Relaxed structures: Pm-3m TaIr3(100) on P-3m1 TiTe2(0001)

5 cells of TaIr3(100) on 6 of TiTe2(0001), with [010] along [11-20]; the film is strained by +1.1% and −2.7% in the plane and +0.8% along its normal. The learned potential PET-MAD placed the film on the substrate, for up to three pairs of terminations. DFT then relaxed up to 6 Å on each side of the interface, with the rest of the substrate held and the rest of the film rigid, and the same atoms of each slab alone.

The interface (45 Ir, 15 Ta, 24 Te and 12 Ti atoms), relaxed in r2SCAN+rVV10:
96
Lattice="3.7823 0 0 0 19.6535 0 0 0 35.84" pbc="T T F"
Te 1.885 1.087 6.899
Te 3.776 4.363 6.899
Te 1.885 7.639 6.899
Te 3.776 10.914 6.899
Te 1.885 14.19 6.899
Te 3.776 17.465 6.899
Ti 1.88 3.262 8.616
Ti 3.771 6.538 8.616
Ti 1.88 9.813 8.616
Ti 3.771 13.089 8.616
Ti 1.88 16.364 8.616
Ti 3.771 19.64 8.616
Te 3.775 2.182 10.323
Te 1.884 5.458 10.323
Te 3.775 8.733 10.323
Te 1.884 12.009 10.323
Te 3.775 15.285 10.323
Te 1.884 18.56 10.323
Te 1.874 7.627 13.437
Te 1.963 1.138 13.533
Te 0 10.947 13.47
Te 0.02 17.463 13.521
Te 0.081 4.32 13.552
Te 1.901 14.17 13.559
Ti 0.086 0.036 15.14
Ti 3.754 6.567 15.093
Ti 1.9 9.831 15.092
Ti 3.761 13.066 15.225
Ti 1.908 16.363 15.172
Ti 1.979 3.335 15.258
Te 0.04 8.738 16.788
Te 2.006 18.579 16.821
Te 1.793 5.568 16.909
Te 1.901 11.926 16.921
Te 0.148 2.179 17.009
Te 3.751 15.303 16.966
Ir 0.713 0.77 19.279
Ir 2.592 2.778 19.253
Ir 0.752 4.75 19.31
Ir 2.633 6.707 19.274
Ir 0.7 8.697 19.304
Ir 2.636 10.68 19.281
Ir 0.769 12.634 19.295
Ir 2.598 14.595 19.301
Ir 0.7 16.572 19.289
Ir 2.618 18.502 19.321
Ta 2.612 0.839 21.095
Ta 2.624 4.768 21.1
Ta 2.615 8.689 21.093
Ta 2.623 12.604 21.102
Ta 2.618 16.533 21.111
Ir 0.726 2.804 21.163
Ir 0.729 6.734 21.18
Ir 0.725 10.643 21.179
Ir 0.738 14.567 21.181
Ir 0.707 18.508 21.185
Ir 0.726 0.831 23.139
Ir 2.618 2.789 23.133
Ir 0.725 4.757 23.136
Ir 2.62 6.717 23.14
Ir 0.731 8.685 23.137
Ir 2.618 10.652 23.146
Ir 0.728 12.612 23.139
Ir 2.62 14.582 23.144
Ir 0.725 16.543 23.143
Ir 2.615 18.513 23.151
Ta 2.619 0.824 25.043
Ta 2.619 4.755 25.043
Ta 2.619 8.686 25.043
Ta 2.619 12.616 25.043
Ta 2.619 16.547 25.043
Ir 0.726 2.79 25.087
Ir 0.726 6.72 25.087
Ir 0.726 10.651 25.087
Ir 0.726 14.582 25.087
Ir 0.726 18.512 25.087
Ir 0.729 0.825 27.05
Ir 2.62 2.787 27.06
Ir 0.729 4.756 27.05
Ir 2.62 6.718 27.06
Ir 0.729 8.687 27.05
Ir 2.62 10.648 27.06
Ir 0.729 12.617 27.05
Ir 2.62 14.579 27.06
Ir 0.729 16.548 27.05
Ir 2.62 18.51 27.06
Ta 2.622 0.823 28.961
Ir 0.729 2.786 28.957
Ta 2.622 4.754 28.961
Ir 0.729 6.717 28.957
Ta 2.622 8.684 28.961
Ir 0.729 10.648 28.957
Ta 2.622 12.615 28.961
Ir 0.729 14.579 28.957
Ta 2.622 16.546 28.961
Ir 0.729 18.509 28.957

The strained slab of Pm-3m TaIr3(100) alone (45 Ir and 15 Ta atoms), relaxed in r2SCAN+rVV10:
60
Lattice="3.7823 0 0 0 19.6535 0 0 0 23.04" pbc="T T F"
Ir 0.758 0.829 6.7
Ir 2.649 2.795 6.691
Ir 0.758 4.76 6.7
Ir 2.649 6.725 6.691
Ir 0.758 8.691 6.7
Ir 2.649 10.656 6.691
Ir 0.758 12.621 6.7
Ir 2.649 14.587 6.691
Ir 0.758 16.552 6.7
Ir 2.649 18.517 6.691
Ta 2.649 0.829 8.473
Ta 2.649 4.76 8.473
Ta 2.649 8.691 8.473
Ta 2.649 12.621 8.473
Ta 2.649 16.552 8.473
Ir 0.758 2.795 8.576
Ir 0.758 6.726 8.576
Ir 0.758 10.656 8.576
Ir 0.758 14.587 8.576
Ir 0.758 18.518 8.576
Ir 0.758 0.829 10.525
Ir 2.649 2.795 10.523
Ir 0.758 4.76 10.525
Ir 2.649 6.725 10.524
Ir 0.758 8.691 10.525
Ir 2.649 10.656 10.524
Ir 0.758 12.621 10.525
Ir 2.649 14.587 10.524
Ir 0.758 16.552 10.525
Ir 2.649 18.517 10.524
Ta 2.65 0.829 12.43
Ta 2.65 4.76 12.43
Ta 2.65 8.691 12.43
Ta 2.65 12.621 12.43
Ta 2.65 16.552 12.43
Ir 0.757 2.795 12.474
Ir 0.757 6.726 12.474
Ir 0.757 10.656 12.474
Ir 0.757 14.587 12.474
Ir 0.757 18.518 12.474
Ir 0.76 0.83 14.437
Ir 2.652 2.792 14.447
Ir 0.76 4.761 14.437
Ir 2.652 6.723 14.447
Ir 0.76 8.692 14.437
Ir 2.652 10.653 14.447
Ir 0.76 12.622 14.437
Ir 2.652 14.584 14.447
Ir 0.76 16.553 14.437
Ir 2.652 18.515 14.447
Ta 2.654 0.828 16.348
Ir 0.76 2.791 16.344
Ta 2.654 4.759 16.348
Ir 0.76 6.722 16.344
Ta 2.654 8.69 16.348
Ir 0.76 10.653 16.344
Ta 2.654 12.62 16.348
Ir 0.76 14.584 16.344
Ta 2.654 16.551 16.348
Ir 0.76 18.514 16.344

The interface (45 Ir, 15 Ta, 24 Te and 12 Ti atoms), relaxed in r2SCAN+rVV10:
96
Lattice="3.7823 0 0 0 19.6535 0 0 0 35.84" pbc="T T F"
Te 1.885 1.087 6.86
Te 3.776 4.363 6.86
Te 1.885 7.639 6.86
Te 3.776 10.914 6.86
Te 1.885 14.19 6.86
Te 3.776 17.465 6.86
Ti 1.88 3.262 8.577
Ti 3.771 6.538 8.577
Ti 1.88 9.813 8.577
Ti 3.771 13.089 8.577
Ti 1.88 16.364 8.577
Ti 3.771 19.64 8.577
Te 3.775 2.182 10.284
Te 1.884 5.458 10.284
Te 3.775 8.733 10.284
Te 1.884 12.009 10.284
Te 3.775 15.285 10.284
Te 1.884 18.56 10.284
Te 0.067 10.88 13.216
Te 2.008 14.236 13.335
Te 1.828 7.595 13.422
Te 3.724 4.443 13.607
Te 1.671 1.146 13.701
Te 0.057 17.424 13.664
Ti 1.964 9.862 14.899
Ti 0.143 13.019 14.887
Ti 3.679 6.759 15.19
Ti 2.009 16.164 15.243
Ti 1.851 3.49 15.3
Ti 3.504 19.595 15.26
Te 2.028 11.978 16.56
Te 0.067 9.022 16.84
Te 0.009 2.208 16.927
Te 1.715 5.678 17.017
Te 0.202 14.953 16.954
Te 1.538 18.376 16.989
Ir 0.601 9.904 19.309
Ta 2.486 11.888 19.333
Ir 0.607 13.858 19.348
Ta 2.518 15.851 19.345
Ta 2.533 0.101 19.381
Ir 0.635 2.041 19.406
Ta 2.527 3.986 19.362
Ir 0.638 5.957 19.387
Ta 2.535 7.922 19.363
Ir 0.641 17.792 19.395
Ir 0.625 7.947 21.244
Ir 2.5 9.902 21.23
Ir 0.612 11.883 21.229
Ir 2.502 13.864 21.236
Ir 0.643 0.096 21.284
Ir 2.515 2.059 21.288
Ir 0.636 4.014 21.277
Ir 2.537 5.973 21.258
Ir 0.621 15.826 21.26
Ir 2.537 17.795 21.273
Ir 0.631 5.99 23.241
Ir 0.623 9.92 23.224
Ir 0.623 13.845 23.231
Ir 0.632 17.773 23.247
Ta 2.522 0.089 23.29
Ir 0.628 2.057 23.256
Ta 2.522 4.022 23.287
Ta 2.52 7.956 23.273
Ta 2.511 11.883 23.26
Ta 2.52 15.808 23.275
Ir 0.627 0.091 25.183
Ir 2.519 2.055 25.193
Ir 0.627 4.022 25.183
Ir 2.519 5.986 25.193
Ir 0.627 7.952 25.183
Ir 2.519 9.916 25.193
Ir 0.627 11.883 25.183
Ir 2.519 13.847 25.193
Ir 0.627 15.814 25.183
Ir 2.519 17.778 25.193
Ta 2.52 0.092 27.206
Ir 0.628 2.055 27.169
Ta 2.52 4.022 27.206
Ir 0.628 5.986 27.169
Ta 2.52 7.953 27.206
Ir 0.628 9.917 27.169
Ta 2.52 11.884 27.206
Ir 0.628 13.848 27.169
Ta 2.52 15.815 27.206
Ir 0.628 17.778 27.169
Ir 0.631 0.089 29.005
Ir 2.521 2.057 29.021
Ir 0.631 4.02 29.005
Ir 2.521 5.987 29.021
Ir 0.631 7.951 29.005
Ir 2.521 9.918 29.021
Ir 0.631 11.881 29.005
Ir 2.521 13.849 29.021
Ir 0.631 15.812 29.005
Ir 2.521 17.779 29.021

The strained slab of Pm-3m TaIr3(100) alone (45 Ir and 15 Ta atoms), relaxed in r2SCAN+rVV10:
60
Lattice="3.7823 0 0 0 19.6535 0 0 0 23.04" pbc="T T F"
Ta 2.527 0.09 6.694
Ir 0.635 2.055 6.712
Ta 2.527 4.021 6.694
Ir 0.635 5.985 6.712
Ta 2.527 7.951 6.694
Ir 0.635 9.916 6.712
Ta 2.527 11.882 6.694
Ir 0.635 13.847 6.712
Ta 2.527 15.813 6.694
Ir 0.635 17.777 6.712
Ir 0.635 0.09 8.606
Ir 2.527 2.055 8.593
Ir 0.635 4.02 8.606
Ir 2.527 5.985 8.593
Ir 0.635 7.951 8.606
Ir 2.527 9.916 8.593
Ir 0.635 11.882 8.606
Ir 2.527 13.847 8.593
Ir 0.635 15.812 8.606
Ir 2.527 17.777 8.593
Ta 2.526 0.09 10.591
Ir 0.635 2.055 10.573
Ta 2.526 4.02 10.591
Ir 0.635 5.986 10.573
Ta 2.526 7.951 10.591
Ir 0.635 9.916 10.573
Ta 2.526 11.882 10.591
Ir 0.635 13.847 10.573
Ta 2.526 15.812 10.591
Ir 0.635 17.778 10.573
Ir 0.635 0.09 12.507
Ir 2.527 2.054 12.517
Ir 0.635 4.021 12.507
Ir 2.527 5.985 12.517
Ir 0.635 7.952 12.507
Ir 2.527 9.915 12.517
Ir 0.635 11.882 12.507
Ir 2.527 13.846 12.517
Ir 0.635 15.813 12.507
Ir 2.527 17.777 12.517
Ta 2.528 0.091 14.53
Ir 0.636 2.055 14.494
Ta 2.528 4.022 14.53
Ir 0.636 5.985 14.494
Ta 2.528 7.952 14.53
Ir 0.636 9.916 14.494
Ta 2.528 11.883 14.53
Ir 0.636 13.847 14.494
Ta 2.528 15.814 14.53
Ir 0.636 17.777 14.494
Ir 0.639 0.088 16.33
Ir 2.529 2.056 16.345
Ir 0.639 4.019 16.33
Ir 2.529 5.986 16.345
Ir 0.639 7.95 16.33
Ir 2.529 9.917 16.345
Ir 0.639 11.881 16.33
Ir 2.529 13.848 16.345
Ir 0.639 15.811 16.33
Ir 2.529 17.779 16.345
